Relaxed point defects in SrHgCd2 (Cmcm)

Each is one defect in a periodic cell, named by the atoms that it adds and removes. Nearby atoms may have rearranged, and its site needn't be the most stable one. Unless it was free, the lattice is the bulk crystal's, which may come from another functional.

One interstitial Cl atom (Cd32ClHg16Sr16), relaxed in r2SCAN with the lattice free:
65
Lattice="-9.658 0.1275 -7.9627 0.0001 11.099 7.7779 19.3161 22.198 15.5558" pbc="T T T"
Hg -7.25 8.195 -2.153
Sr -2.417 4.817 -2.068
Cd -4.846 7.1 -0.608
Cd -7.25 9.795 0.28
Cd -2.329 9.788 0.306
Cd 0.004 4.136 0.353
Sr -2.425 6.419 1.814
Hg -4.81 8.762 1.824
Sr 0.086 12.044 1.755
Sr -4.789 12.062 1.75
Hg -0.007 8.68 1.922
Sr 2.408 6.213 2.079
Hg 2.408 14.442 2.238
Cd -4.758 15.344 3.173
Cd -0.123 15.381 3.237
Cd 2.408 9.622 3.292
Cd -2.436 9.73 3.334
Cd -2.406 12.605 4.189
Cd 2.408 12.418 4.315
Cd -0.084 6.99 4.351
Cd 4.9 6.99 4.351
Sr 2.408 15.845 5.633
Hg -0.032 13.572 5.699
Hg 4.848 13.572 5.699
Sr 7.233 15.916 5.71
Hg -2.391 19.243 5.654
Hg 7.207 19.243 5.654
Sr -0.052 10.273 5.773
Sr 4.869 10.273 5.773
Cd 2.408 12.539 7.243
Cd 7.329 12.547 7.218
Cd -0.013 18.141 7.154
Cd 4.83 18.141 7.154
Cd 2.408 19.69 7.948
Cd 4.812 15.235 8.131
Cd 9.645 15.292 8.147
Cd 7.146 20.887 8.084
Sr 4.73 23.143 9.533
Sr 9.606 23.161 9.528
Hg 7.267 14.191 9.647
Sr 7.241 17.518 9.592
Hg 9.626 19.861 9.602
Hg 2.408 14.14 9.677
Sr 12.066 17.589 9.668
Hg 4.824 19.779 9.7
Cd 12.066 21.015 10.986
Cd 9.574 26.443 10.951
Cd 4.939 26.48 11.015
Cd 7.252 20.829 11.112
Cd 7.222 23.704 11.967
Cd 12.066 23.812 12.009
Cd 9.535 18.053 12.065
Cd 14.597 18.053 12.065
Hg 12.066 18.991 13.064
Sr 12.066 27.22 13.223
Hg 9.651 24.754 13.379
Hg 14.482 24.754 13.379
Sr 9.745 21.39 13.546
Sr 14.388 21.39 13.546
Cd 9.662 29.298 14.948
Cd 16.804 23.646 14.996
Cd 12.066 24.843 15.132
Cl 12.066 22.203 15.521
Cd 14.488 26.391 15.925
Hg 16.866 25.29 17.425
